Relaxed surfaces of ScV2O4 (P3121)

Miller indices refer to the conventional cell with roughly a = 6.0 Å, c = 7.3 Å. A slab's termination, or an adsorbate's site, needn't be the most stable one. Unless it was free, the lattice is the bulk crystal's, which may come from another functional.

A (01-11) slab (72 O, 18 Sc and 36 V atoms), relaxed in r2SCAN with the first 42 atoms held:
126
Lattice="6.001 0 0 0 17.9607 0 0 0 25.7458" pbc="T T F"
O 1.1 3.917 11.688
O 4.101 12.897 11.688
O 0.953 1.112 11.844
V 5.53 2.603 11.785
O 3.953 3.929 11.815
O 1.151 7.011 11.83
O 3.801 7.011 11.83
V 2.476 8.594 11.792
O 3.953 10.093 11.844
V 2.529 11.583 11.785
O 0.953 12.909 11.815
O 0.8 15.991 11.83
O 4.152 15.991 11.83
V 5.476 17.575 11.792
V 2.529 2.438 11.874
V 2.476 5.427 11.868
V 5.53 11.418 11.874
V 5.476 14.407 11.868
O 4.101 1.124 11.971
O 1.1 10.104 11.971
O 5.426 2.452 13.842
Sc 0.923 6.941 13.84
O 2.425 11.432 13.842
Sc 3.924 15.921 13.84
Sc 4.155 4.024 13.949
O 2.579 5.579 13.92
V 3.996 7.076 13.87
O 2.47 8.525 13.853
Sc 1.154 13.005 13.949
O 5.579 14.559 13.92
V 0.996 16.056 13.87
O 5.47 17.505 13.853
V 3.996 0.973 14.028
O 2.579 2.47 13.978
O 5.47 8.504 14.045
V 0.996 9.953 14.028
O 5.579 11.45 13.978
O 2.47 17.485 14.045
Sc 0.923 1.108 14.057
O 5.426 5.597 14.055
Sc 3.924 10.088 14.057
O 2.425 14.577 14.055
O 4.265 0.908 7.294
O 1.265 9.888 7.294
O 0.94 0.91 7.625
V 5.535 2.461 7.597
O 4.29 3.994 7.573
V 5.518 5.517 7.608
V 5.7 8.69 7.602
O 3.94 9.89 7.625
V 2.534 11.441 7.597
O 1.289 12.974 7.573
V 2.518 14.498 7.608
V 2.7 17.67 7.602
O 0.775 4.005 7.709
O 0.911 7.072 7.652
O 4.188 7.103 7.695
V 2.496 8.386 7.675
O 3.775 12.985 7.709
O 1.188 16.084 7.695
O 3.911 16.053 7.652
V 5.497 17.367 7.675
Sc 3.926 3.95 9.556
O 5.462 5.545 9.615
O 5.436 8.468 9.6
Sc 0.926 12.93 9.557
O 2.461 14.525 9.615
O 2.435 17.448 9.6
Sc 1.144 1.052 9.682
O 5.607 2.617 9.652
V 1.024 4.129 9.683
O 2.564 8.474 9.724
Sc 4.145 10.032 9.682
O 2.606 11.598 9.652
V 4.024 13.11 9.683
O 5.565 17.455 9.724
O 2.433 2.618 9.819
O 2.493 5.529 9.8
V 3.993 7.003 9.783
Sc 0.918 7.096 9.81
O 5.433 11.598 9.819
O 5.493 14.509 9.799
V 0.992 15.983 9.783
Sc 3.918 16.077 9.81
O 3.758 1.024 16.047
V 2.539 5.625 16.038
O 4.084 6.937 15.967
O 0.757 10.005 16.047
V 5.539 14.605 16.038
O 1.084 15.918 15.967
O 1.096 1.014 16.107
V 2.452 2.588 16.081
O 1.11 4.135 16.089
O 3.953 4.098 16.091
V 5.533 5.471 16.111
O 0.961 6.964 16.092
V 5.438 8.413 16.096
O 4.096 9.995 16.107
V 5.453 11.569 16.081
O 0.952 13.078 16.091
O 4.11 13.116 16.089
V 2.532 14.451 16.111
O 3.962 15.944 16.092
V 2.437 17.393 16.096
V 3.971 1.107 18.006
V 0.955 3.92 17.998
V 0.97 10.087 18.006
V 3.956 12.9 17.998
Sc 0.836 0.863 18.067
Sc 4.035 4.094 18.131
Sc 1.083 7.072 18.141
O 5.534 8.582 18.134
Sc 3.837 9.844 18.067
Sc 1.034 13.075 18.131
Sc 4.083 16.052 18.141
O 2.534 17.562 18.134
O 2.431 2.534 18.191
O 2.421 5.424 18.154
O 5.432 11.515 18.191
O 5.421 14.404 18.154
O 5.642 5.399 18.251
O 2.641 14.379 18.251
O 5.469 2.521 18.38
O 2.468 11.502 18.38
O 2.278 8.662 18.52
O 5.278 17.643 18.52

A (02-21) slab (72 O, 18 Sc and 36 V atoms, net moment 0.9 μB), relaxed in r2SCAN with the first 52 atoms held:
126
Lattice="6.001 0 0 -3.0005 15.5422 0 0 0 29.5937" pbc="T T F"
Sc 3.924 9.175 11.814
V 0.996 9.296 11.88
V 5.476 1.354 11.953
O 0.8 2.888 12.348
O 4.152 2.888 12.348
O -0.531 10.695 12.258
O 2.47 10.623 12.438
V -0.525 4.422 12.743
V -2.005 12.022 12.816
Sc 0.923 12.144 12.882
O -0.576 13.496 13.041
O 0.953 5.85 13.202
O 2.579 13.476 13.176
O 4.101 5.826 13.327
V 2.529 7.117 13.593
V -0.471 7.3 13.552
Sc -1.846 14.979 13.572
O 1.1 8.59 13.817
O 3.953 8.567 13.943
O 5.579 0.941 13.968
O 2.425 0.921 14.104
Sc 3.924 2.273 14.263
V 0.996 2.394 14.328
V 2.476 9.994 14.401
O -0.531 3.793 14.707
O -2.2 11.528 14.797
O 1.151 11.528 14.797
O 2.47 3.721 14.887
V 2.476 13.062 15.192
V 3.996 5.12 15.265
Sc 0.923 5.242 15.331
O -0.576 6.593 15.49
O 2.579 6.573 15.625
O -2.048 14.49 15.651
O 1.1 14.466 15.776
V 2.529 0.215 16.042
V 5.53 0.397 16.001
Sc 4.155 8.077 16.021
O 1.1 1.688 16.266
O 3.953 1.665 16.392
O 2.579 9.581 16.417
O -0.576 9.561 16.553
Sc 0.923 10.913 16.712
V -2.005 11.034 16.777
V 2.476 3.092 16.85
O 1.151 4.626 17.246
O 3.801 4.626 17.246
O 2.47 12.433 17.156
O -0.531 12.361 17.336
V 2.476 6.16 17.641
V 0.996 13.76 17.714
Sc -2.077 13.882 17.78
O -0.641 9.304 7.485
O 3.369 1.242 7.586
O 2.167 11.623 7.797
V 2.708 2.902 7.942
V 0.801 10.288 8.133
Sc 3.935 10.645 8.079
O 1.17 4.053 8.304
O 3.977 4.168 8.349
O -0.452 11.84 8.353
V -0.409 5.363 8.725
V 2.573 5.71 8.733
O 4.101 6.771 8.738
Sc 1.097 13.231 8.692
O 0.986 6.85 9.055
O -0.354 14.72 9.136
O 2.454 14.747 9.073
V 3.983 0.69 9.336
V -0.592 8.227 9.33
Sc 1.05 0.452 9.48
O 2.431 2.086 9.775
O 5.46 1.945 9.912
O 0.78 9.823 9.888
O 4.074 9.86 9.879
V 0.93 3.41 10.353
V -0.591 11.386 10.369
Sc 3.896 3.547 10.467
O 2.373 4.879 10.558
O -0.474 4.877 10.73
O 0.98 12.73 10.705
O -1.957 12.746 10.875
Sc 1.088 6.391 11.115
V 2.502 14.057 11.11
V -0.451 14.168 11.109
O 1.082 15.521 11.275
O -0.437 7.869 11.475
O -2.029 15.476 11.468
O 2.424 7.832 11.645
O 2.42 15.229 17.956
O 1.096 7.592 18.082
O 3.96 7.571 18.122
O -0.448 15.184 18.118
Sc 4.066 1.114 18.491
V -0.479 8.854 18.482
V 2.546 9.002 18.457
O -1.949 10.313 18.735
O 2.503 2.658 18.877
O 0.972 10.314 18.874
O 5.346 2.64 19.008
Sc 0.865 3.997 19.151
V 3.908 4.103 19.156
V -0.596 11.666 19.213
O 2.474 5.548 19.614
O -1.939 13.174 19.708
O 0.771 13.235 19.707
O -0.555 5.429 19.804
V 0.999 6.916 19.905
V -0.623 14.8 20.263
O 3.859 0.724 20.538
Sc 4.048 7.014 20.455
O -0.326 8.303 20.503
O 2.436 8.323 20.466
O 0.987 0.612 20.847
V 5.561 1.809 20.842
V 2.319 2.078 20.849
Sc 1.098 9.827 20.872
O 3.939 3.341 21.163
O -0.461 11.208 21.224
O 0.781 3.399 21.257
Sc -2.076 12.393 21.509
V 0.786 12.758 21.462
V -0.799 4.568 21.626
O 2.155 11.429 21.798
O -0.659 13.735 22.112
O 4.493 6.125 22.165

A (02-21) slab (72 O, 18 Sc and 36 V atoms), relaxed in r2SCAN with the first 52 atoms held:
126
Lattice="6.001 0 0 -3.0005 15.5422 0 0 0 29.5937" pbc="T T F"
Sc 3.924 9.175 11.814
V 0.996 9.296 11.88
V 5.476 1.354 11.953
O 0.8 2.888 12.348
O 4.152 2.888 12.348
O -0.531 10.695 12.258
O 2.47 10.623 12.438
V -0.525 4.422 12.743
V -2.005 12.022 12.816
Sc 0.923 12.144 12.882
O -0.576 13.496 13.041
O 0.953 5.85 13.202
O 2.579 13.476 13.176
O 4.101 5.826 13.327
V 2.529 7.117 13.593
V -0.471 7.3 13.552
Sc -1.846 14.979 13.572
O 1.1 8.59 13.817
O 3.953 8.567 13.943
O 5.579 0.941 13.968
O 2.425 0.921 14.104
Sc 3.924 2.273 14.263
V 0.996 2.394 14.328
V 2.476 9.994 14.401
O -0.531 3.793 14.707
O -2.2 11.528 14.797
O 1.151 11.528 14.797
O 2.47 3.721 14.887
V 2.476 13.062 15.192
V 3.996 5.12 15.265
Sc 0.923 5.242 15.331
O -0.576 6.593 15.49
O 2.579 6.573 15.625
O -2.048 14.49 15.651
O 1.1 14.466 15.776
V 2.529 0.215 16.042
V 5.53 0.397 16.001
Sc 4.155 8.077 16.021
O 1.1 1.688 16.266
O 3.953 1.665 16.392
O 2.579 9.581 16.417
O -0.576 9.561 16.553
Sc 0.923 10.913 16.712
V -2.005 11.034 16.777
V 2.476 3.092 16.85
O 1.151 4.626 17.246
O 3.801 4.626 17.246
O 2.47 12.433 17.156
O -0.531 12.361 17.336
V 2.476 6.16 17.641
V 0.996 13.76 17.714
Sc -2.077 13.882 17.78
O 1.491 1.392 7.402
O -0.643 9.317 7.48
O 2.173 11.633 7.8
V 2.22 2.949 7.938
V 0.806 10.295 8.123
Sc 3.94 10.66 8.082
O 3.795 4.115 8.33
O 0.954 4.169 8.418
O -0.441 11.846 8.354
V -0.669 5.431 8.742
V 2.57 5.702 8.747
O 3.998 6.899 8.745
Sc 1.107 13.228 8.717
Sc 1.053 0.515 9.105
O 0.868 6.786 9.052
O 2.451 14.728 9.128
O -0.323 14.758 9.089
V -0.613 8.251 9.326
V 4.006 0.593 9.691
O 2.46 2.078 9.764
O 0.794 9.81 9.875
O 4.08 9.874 9.882
O 5.473 1.957 9.97
V 0.909 3.406 10.422
Sc 3.867 3.518 10.436
V -0.565 11.373 10.366
O 2.348 4.871 10.579
O -0.499 4.857 10.718
O 0.982 12.768 10.722
O -1.948 12.717 10.847
Sc 1.07 6.398 11.096
V 2.597 14.042 11.127
V -0.516 14.19 11.103
O -0.446 7.87 11.475
O 1.115 15.416 11.487
O -2.038 15.495 11.475
O 2.421 7.825 11.641
O 2.421 15.232 17.953
O 1.115 7.641 18.106
O 3.964 7.561 18.118
O -0.446 15.187 18.119
Sc 4.07 1.117 18.497
V -0.517 8.867 18.491
V 2.598 9.013 18.468
O -1.949 10.339 18.747
O 2.502 2.657 18.875
O 0.982 10.287 18.872
O 5.349 2.644 19.015
Sc 0.867 3.996 19.158
V 3.909 4.108 19.173
V -0.564 11.683 19.228
O 2.473 5.558 19.624
O -1.92 13.182 19.712
O 0.796 13.245 19.718
O -0.54 5.436 19.831
V 1.005 6.921 19.903
V -0.611 14.805 20.268
O 3.87 0.728 20.541
Sc 4.054 6.998 20.492
O -0.322 8.298 20.505
O 2.451 8.328 20.466
O 0.999 0.614 20.848
V 5.573 1.811 20.847
V 2.333 2.083 20.852
Sc 1.107 9.829 20.877
O 3.955 3.345 21.176
O -0.439 11.21 21.241
O 0.796 3.399 21.265
Sc -2.059 12.397 21.513
V 0.81 12.762 21.471
V -0.779 4.565 21.657
O 2.176 11.423 21.792
O -0.639 13.74 22.114
O 4.494 6.122 22.194

A (02-21) slab (72 O, 18 Sc and 36 V atoms, net moment 0.6 μB), relaxed in r2SCAN with the first 53 atoms held:
126
Lattice="6.001 0 0 -3.0005 15.5422 0 0 0 29.5682" pbc="T T F"
V -0.525 4.422 11.889
V -2.005 12.022 11.962
Sc 0.923 12.144 12.028
O -0.576 13.496 12.187
O 0.953 5.85 12.348
O 2.579 13.476 12.322
O 4.101 5.826 12.473
V 2.529 7.117 12.738
V -0.471 7.3 12.698
Sc -1.846 14.979 12.718
O 1.1 8.59 12.963
O 5.579 0.941 13.114
O 3.953 8.567 13.089
O 2.425 0.921 13.25
Sc 3.924 2.273 13.409
V 0.996 2.394 13.474
V 2.476 9.994 13.547
O -0.531 3.793 13.853
O -2.2 11.528 13.943
O 1.151 11.528 13.943
O 2.47 3.721 14.033
V 2.476 13.062 14.338
V 3.996 5.12 14.411
Sc 0.923 5.242 14.477
O -0.576 6.593 14.636
O 2.579 6.573 14.771
O -2.048 14.49 14.797
O 1.1 14.466 14.922
V 5.53 0.397 15.147
V 2.529 0.215 15.187
Sc 4.155 8.077 15.167
O 1.1 1.688 15.412
O 3.953 1.665 15.538
O 2.579 9.581 15.563
O -0.576 9.561 15.699
Sc 0.923 10.913 15.858
V -2.005 11.034 15.923
V 2.476 3.092 15.996
O 2.47 12.433 16.302
O 1.151 4.626 16.392
O 3.801 4.626 16.392
O -0.531 12.361 16.481
V 2.476 6.16 16.787
V 0.996 13.76 16.86
Sc -2.077 13.882 16.925
O 2.425 15.233 17.085
O 3.953 7.587 17.246
O -0.422 15.213 17.22
O 1.1 7.564 17.371
Sc 4.155 1.175 17.616
V -0.471 8.855 17.636
V 2.529 9.037 17.596
O -1.9 10.328 17.861
O 3.995 4.35 7.618
O 1.084 4.386 7.67
V -0.487 5.46 7.921
V 2.622 5.685 7.919
Sc 0.962 13.419 7.937
O 4.228 6.925 7.959
O -0.44 14.785 8.182
O 0.94 6.927 8.28
O 2.442 14.734 8.255
V -0.463 8.349 8.642
Sc 1.013 0.557 8.693
V 3.947 0.639 8.782
O 2.443 2.038 8.952
O -1.758 9.773 9.017
O 5.493 1.988 9.128
O 0.763 9.77 9.162
V -0.554 11.207 9.34
V 1.013 3.449 9.49
Sc 3.88 3.486 9.503
O 2.44 4.917 9.771
O 0.941 12.703 9.828
O -0.423 4.857 9.864
O -1.832 12.658 9.988
Sc 1.125 6.388 10.301
V 2.566 13.981 10.265
V -0.438 14.195 10.256
O -2.023 15.459 10.639
O 1.177 15.456 10.601
O -0.405 7.897 10.654
O 2.429 7.85 10.815
Sc 3.927 9.191 10.943
V 5.538 1.404 11.138
V 1.013 9.342 11.102
O -0.545 10.71 11.402
O 0.844 2.915 11.476
O 4.176 2.882 11.484
O 2.484 10.654 11.576
O 0.956 10.314 18.013
O 2.567 2.666 18.06
O 5.435 2.635 18.181
Sc 0.926 4.014 18.305
V 3.974 4.113 18.332
V -0.564 11.695 18.402
O 2.477 5.539 18.738
O -1.88 13.231 18.845
O 0.817 13.198 18.773
O -0.551 5.445 18.933
V 1.011 6.864 19.24
V -0.478 14.72 19.207
Sc 3.9 6.982 19.425
O 2.4 8.362 19.582
O 3.932 0.701 19.691
O -0.393 8.298 19.71
O 1.15 0.712 19.764
V 5.57 2.02 20.12
Sc 1.13 9.949 20.074
V 2.462 2.177 20.175
O 4.086 3.337 20.335
O 0.983 3.404 20.383
O -0.432 11.359 20.404
Sc -2.111 12.586 20.714
V 1.01 12.837 20.715
O 2.329 11.349 20.828
V -0.462 4.768 20.866
O 1.025 6.209 21.2
O -0.595 14.119 21.244
O 4.328 6.455 21.335
V -0.158 7.472 21.498
O 2.555 14.077 21.475
Sc 4.017 0.021 21.622
V 0.993 0.065 21.627
O 5.561 1.244 21.94
O 2.456 1.196 22.01

A (02-21) slab (72 O, 18 Sc and 36 V atoms, net moment 0.5 μB), relaxed in r2SCAN with the first 53 atoms held:
126
Lattice="6.001 0 0 -3.0005 15.5422 0 0 0 29.5682" pbc="T T F"
V -0.525 4.422 11.889
V -2.005 12.022 11.962
Sc 0.923 12.144 12.028
O -0.576 13.496 12.187
O 0.953 5.85 12.348
O 2.579 13.476 12.322
O 4.101 5.826 12.473
V 2.529 7.117 12.738
V -0.471 7.3 12.698
Sc -1.846 14.979 12.718
O 1.1 8.59 12.963
O 5.579 0.941 13.114
O 3.953 8.567 13.089
O 2.425 0.921 13.25
Sc 3.924 2.273 13.409
V 0.996 2.394 13.474
V 2.476 9.994 13.547
O -0.531 3.793 13.853
O -2.2 11.528 13.943
O 1.151 11.528 13.943
O 2.47 3.721 14.033
V 2.476 13.062 14.338
V 3.996 5.12 14.411
Sc 0.923 5.242 14.477
O -0.576 6.593 14.636
O 2.579 6.573 14.771
O -2.048 14.49 14.797
O 1.1 14.466 14.922
V 5.53 0.397 15.147
V 2.529 0.215 15.187
Sc 4.155 8.077 15.167
O 1.1 1.688 15.412
O 3.953 1.665 15.538
O 2.579 9.581 15.563
O -0.576 9.561 15.699
Sc 0.923 10.913 15.858
V -2.005 11.034 15.923
V 2.476 3.092 15.996
O 2.47 12.433 16.302
O 1.151 4.626 16.392
O 3.801 4.626 16.392
O -0.531 12.361 16.481
V 2.476 6.16 16.787
V 0.996 13.76 16.86
Sc -2.077 13.882 16.925
O 2.425 15.233 17.085
O 3.953 7.587 17.246
O -0.422 15.213 17.22
O 1.1 7.564 17.371
Sc 4.155 1.175 17.616
V -0.471 8.855 17.636
V 2.529 9.037 17.596
O -1.9 10.328 17.861
O 1.095 4.396 7.647
O 4.004 4.353 7.612
V -0.477 5.456 7.918
V 2.624 5.687 7.912
Sc 0.977 13.413 7.938
O 4.238 6.927 7.959
O -0.417 14.791 8.187
O 0.947 6.928 8.282
O 2.453 14.731 8.26
V -0.464 8.337 8.643
Sc 1.027 0.555 8.692
V 3.964 0.635 8.803
O 2.463 2.025 8.946
O -1.753 9.767 9.015
O 5.495 1.983 9.113
O 0.769 9.764 9.162
V -0.547 11.202 9.336
V 1.019 3.441 9.475
Sc 3.883 3.49 9.495
O 2.444 4.915 9.764
O 0.945 12.696 9.826
O -0.419 4.855 9.865
O -1.828 12.65 9.977
Sc 1.129 6.379 10.297
V 2.573 13.971 10.266
V -0.441 14.183 10.256
O 1.173 15.439 10.608
O -2.024 15.456 10.638
O -0.403 7.893 10.658
O 2.431 7.847 10.815
Sc 3.928 9.194 10.941
V 5.517 1.394 11.116
V 1.013 9.335 11.093
O -0.538 10.705 11.394
O 0.821 2.897 11.483
O 4.171 2.881 11.479
O 2.476 10.646 11.574
O 2.586 2.684 18.038
O 0.962 10.306 18.024
O 5.415 2.659 18.132
Sc 0.925 3.98 18.3
V 3.994 4.125 18.392
V -0.522 11.712 18.446
O 2.481 5.539 18.741
O -1.869 13.219 18.845
O 0.844 13.232 18.788
O -0.534 5.465 18.901
V 1.017 6.85 19.233
V -0.499 14.737 19.213
Sc 3.896 6.988 19.409
O 2.4 8.357 19.58
O 1.129 0.618 19.72
O 3.935 0.681 19.69
O -0.394 8.286 19.714
V 5.607 1.938 20.088
V 2.425 2.144 20.146
Sc 1.12 9.91 20.09
O 4.088 3.344 20.316
O 0.919 3.413 20.358
O -0.432 11.347 20.456
Sc -2.129 12.583 20.713
V 0.995 12.799 20.654
V -0.533 4.754 20.79
O 2.318 11.329 20.802
O 0.97 6.164 21.184
O -0.599 14.094 21.224
O 4.291 6.431 21.308
O 2.485 14.027 21.42
V -0.189 7.446 21.51
Sc 3.997 0.034 21.638
V 0.964 0.078 21.612
O 2.42 1.179 22.004
O 5.55 1.18 22.029

A (02-21) slab (72 O, 18 Sc and 36 V atoms, net moment 0.6 μB), relaxed in r2SCAN with the first 60 atoms held:
126
Lattice="6.001 0 0 -3.0005 15.5422 0 0 0 30.4223" pbc="T T F"
Sc 3.924 9.175 11.814
V 0.996 9.296 11.88
V 5.476 1.354 11.953
O 0.8 2.888 12.348
O 4.152 2.888 12.348
O -0.531 10.695 12.258
O 2.47 10.623 12.438
V -0.525 4.422 12.743
V -2.005 12.022 12.816
Sc 0.923 12.144 12.882
O -0.576 13.496 13.041
O 0.953 5.85 13.202
O 2.579 13.476 13.176
O 4.101 5.826 13.327
V 2.529 7.117 13.593
V -0.471 7.3 13.552
Sc -1.846 14.979 13.572
O 1.1 8.59 13.817
O 3.953 8.567 13.943
O 5.579 0.941 13.968
O 2.425 0.921 14.104
Sc 3.924 2.273 14.263
V 0.996 2.394 14.328
V 2.476 9.994 14.401
O -0.531 3.793 14.707
O -2.2 11.528 14.797
O 1.151 11.528 14.797
O 2.47 3.721 14.887
V 2.476 13.062 15.192
V 3.996 5.12 15.265
Sc 0.923 5.242 15.331
O -0.576 6.593 15.49
O 2.579 6.573 15.625
O -2.048 14.49 15.651
O 1.1 14.466 15.776
V 2.529 0.215 16.042
V 5.53 0.397 16.001
Sc 4.155 8.077 16.021
O 1.1 1.688 16.266
O 3.953 1.665 16.392
O 2.579 9.581 16.417
O -0.576 9.561 16.553
Sc 0.923 10.913 16.712
V -2.005 11.034 16.777
V 2.476 3.092 16.85
O 1.151 4.626 17.246
O 3.801 4.626 17.246
O 2.47 12.433 17.156
O -0.531 12.361 17.336
V 2.476 6.16 17.641
V 0.996 13.76 17.714
Sc -2.077 13.882 17.78
O 2.425 15.233 17.939
O 3.953 7.587 18.1
O -0.422 15.213 18.074
O 1.1 7.564 18.225
Sc 4.155 1.175 18.47
V -0.471 8.855 18.49
V 2.529 9.037 18.45
O -1.9 10.328 18.715
O 1.48 1.433 7.425
V 2.259 2.987 7.924
O 3.848 4.162 8.328
O 1.014 4.239 8.396
O 4.181 6.953 8.746
V -0.616 5.434 8.754
V 2.639 5.767 8.763
Sc 0.936 13.372 8.793
Sc 0.984 0.569 9.125
O 0.879 6.835 9.091
O -0.434 14.742 9.079
O 2.416 14.696 9.079
V -0.488 8.334 9.47
V 3.965 0.604 9.625
O 2.469 2.103 9.748
O -1.773 9.754 9.883
O 5.466 1.964 9.965
O 0.756 9.733 9.969
V -0.56 11.192 10.19
V 0.932 3.416 10.421
Sc 3.889 3.515 10.439
O 2.387 4.886 10.573
O -0.482 4.865 10.718
O 0.924 12.703 10.686
O -1.845 12.64 10.828
Sc 1.105 6.375 11.13
V 2.587 13.991 11.102
V -0.508 14.188 11.114
O 1.125 15.417 11.441
O -0.425 7.861 11.483
O -2.046 15.466 11.46
O 2.425 7.82 11.644
O 2.537 2.657 18.902
O 0.962 10.31 18.884
O 5.402 2.655 19.004
Sc 0.909 3.997 19.168
V 3.939 4.109 19.164
V -0.524 11.711 19.307
O 2.502 5.545 19.632
O 0.834 13.234 19.647
O -1.886 13.204 19.699
O -0.541 5.416 19.844
V 1.009 6.88 20
V -0.523 14.725 20.073
Sc 4.037 7.012 20.481
O -0.338 8.28 20.505
O 2.427 8.319 20.472
O 1.069 0.584 20.6
O 3.899 0.678 20.553
V 5.573 1.881 20.945
Sc 1.079 9.837 20.897
V 2.356 2.101 21.01
O 4.004 3.324 21.166
O 0.85 3.44 21.272
O -0.458 11.313 21.314
V 0.958 12.757 21.501
O 2.271 11.284 21.649
Sc -2.17 12.535 21.555
V -0.751 4.583 21.689
O -0.643 14.056 22.086
O 4.496 6.127 22.196
O 2.442 13.983 22.281
V 0.914 0.025 22.494
Sc 0.946 15.53 22.5
O 2.372 1.137 22.869
O 5.494 1.142 22.889

A (11-21) slab (96 O, 24 Sc and 48 V atoms), relaxed in r2SCAN with the first 66 atoms held:
168
Lattice="10.3941 0 0 0 15.8292 0 0 0 25.9576" pbc="T T F"
O 6.194 0.21 11.086
Sc 8.795 4.168 11.085
O 0.997 8.125 11.086
Sc 3.598 12.083 11.085
O 0.876 0.093 11.204
V 3.496 4.227 11.187
O 6.073 8.007 11.204
V 8.693 12.141 11.187
O 5.197 5.344 11.434
O 0 13.259 11.434
V 2.61 1.214 11.611
V 7.807 9.129 11.611
V 7.784 1.386 11.681
V 2.587 9.301 11.681
O 0 5.211 11.758
O 5.197 13.126 11.758
O 4.2 2.469 12.012
V 6.898 6.314 12.042
Sc 1.599 6.427 12.01
O 9.397 10.384 12.012
V 1.701 14.228 12.042
Sc 6.796 14.342 12.01
O 9.518 2.47 12.178
O 4.321 10.385 12.178
V 0.886 3.493 12.486
O 3.402 7.605 12.525
V 6.083 11.408 12.486
O 8.599 15.519 12.525
O 8.489 7.489 12.637
O 3.292 15.404 12.637
O 2.526 4.652 12.954
O 7.868 4.77 13.003
O 7.723 12.567 12.954
O 2.671 12.685 13.003
Sc 0 0.684 13.15
Sc 5.197 8.599 13.15
O 1.795 1.831 13.402
O 6.992 9.745 13.402
V 9.509 5.924 13.482
V 4.311 13.839 13.482
O 7.103 1.834 13.562
O 1.906 9.749 13.562
Sc 3.598 3.03 13.861
O 6.194 6.987 13.863
Sc 8.795 10.945 13.861
O 0.997 14.902 13.863
V 8.693 3.089 13.964
O 0.876 6.87 13.981
V 3.496 11.004 13.964
O 6.073 14.784 13.981
O 0 4.207 14.21
O 5.197 12.121 14.21
V 7.807 0.077 14.387
V 2.61 7.991 14.387
V 2.587 0.248 14.457
O 5.197 4.074 14.535
V 7.784 8.163 14.457
O 0 11.988 14.535
O 9.397 1.332 14.788
V 1.701 5.176 14.819
Sc 6.796 5.29 14.787
O 4.2 9.246 14.788
V 6.898 13.091 14.819
Sc 1.599 13.204 14.787
O 4.321 1.333 14.955
O 9.518 9.247 14.955
O 2.119 4.017 7.722
O 8.049 6.965 7.653
O 7.316 11.932 7.722
O 2.852 14.88 7.653
Sc 0.306 3.238 7.803
Sc 5.503 11.153 7.803
O 6.94 4.12 8.071
O 1.743 12.035 8.071
V 8.488 5.151 8.18
V 9.643 7.864 8.231
V 3.291 13.066 8.18
V 4.445 15.778 8.231
O 1.071 1.5 8.251
O 6.268 9.415 8.251
O 5.994 1.201 8.488
Sc 3.482 5.266 8.472
O 0.203 6.333 8.475
O 0.797 9.115 8.488
Sc 8.679 13.181 8.472
O 5.4 14.248 8.475
V 7.677 2.315 8.786
V 2.48 10.229 8.786
O 5.157 6.366 8.893
O 10.354 14.28 8.893
V 2.605 2.572 9.004
V 7.802 10.487 9.004
Sc 6.755 7.633 9.068
Sc 1.558 15.548 9.068
O 9.361 3.637 9.189
O 4.164 11.552 9.189
V 1.597 7.464 9.263
V 6.794 15.379 9.263
O 4.342 3.625 9.383
O 9.539 11.539 9.383
O 3.417 0.811 9.729
V 6.054 4.654 9.737
O 8.614 8.726 9.729
V 0.857 12.569 9.736
O 8.454 0.661 9.823
O 3.257 8.576 9.823
O 7.666 5.758 10.154
O 2.652 5.918 10.215
O 2.469 13.673 10.154
O 7.85 13.833 10.215
Sc 5.215 1.846 10.393
Sc 0.018 9.761 10.393
O 7.015 2.978 10.617
O 1.818 10.892 10.617
V 4.347 7.068 10.714
V 9.544 14.983 10.714
O 1.899 2.958 10.8
O 7.096 10.872 10.8
V 6.084 2.341 15.272
O 8.595 6.463 15.334
V 0.887 10.255 15.272
O 3.398 14.378 15.334
O 3.339 6.307 15.361
O 8.536 14.222 15.361
O 7.678 3.524 15.834
O 2.666 3.604 15.816
O 2.481 11.439 15.834
O 7.863 11.519 15.816
Sc 0.04 7.449 15.934
Sc 5.237 15.364 15.934
O 7.056 0.639 16.224
O 1.859 8.553 16.224
V 4.329 4.762 16.3
V 9.526 12.677 16.3
O 1.848 0.52 16.363
O 7.045 8.435 16.363
Sc 8.815 1.908 16.603
Sc 3.618 9.823 16.604
O 6.086 5.783 16.652
O 1.079 5.893 16.681
O 0.889 13.698 16.652
O 6.276 13.808 16.681
V 3.496 1.81 16.873
V 8.693 9.724 16.873
O 5.141 2.99 17.055
O 10.339 10.905 17.055
V 2.915 6.898 17.19
V 8.112 14.813 17.19
V 7.894 6.703 17.271
V 2.697 14.617 17.271
O 4.128 0.07 17.51
O 10.332 2.877 17.466
V 6.665 4.203 17.544
O 9.325 7.985 17.51
O 5.135 10.792 17.466
V 1.468 12.118 17.544
Sc 1.614 4.09 17.557
Sc 6.811 12.004 17.557
O 9.447 0.299 17.676
V 0.841 1.191 17.711
O 4.25 8.213 17.676
V 6.038 9.106 17.711
O 3.269 5.292 18
O 8.467 13.207 18
O 2.319 2.3 18.288
O 7.516 10.214 18.288
O 7.944 5.34 18.386
O 2.747 13.254 18.386
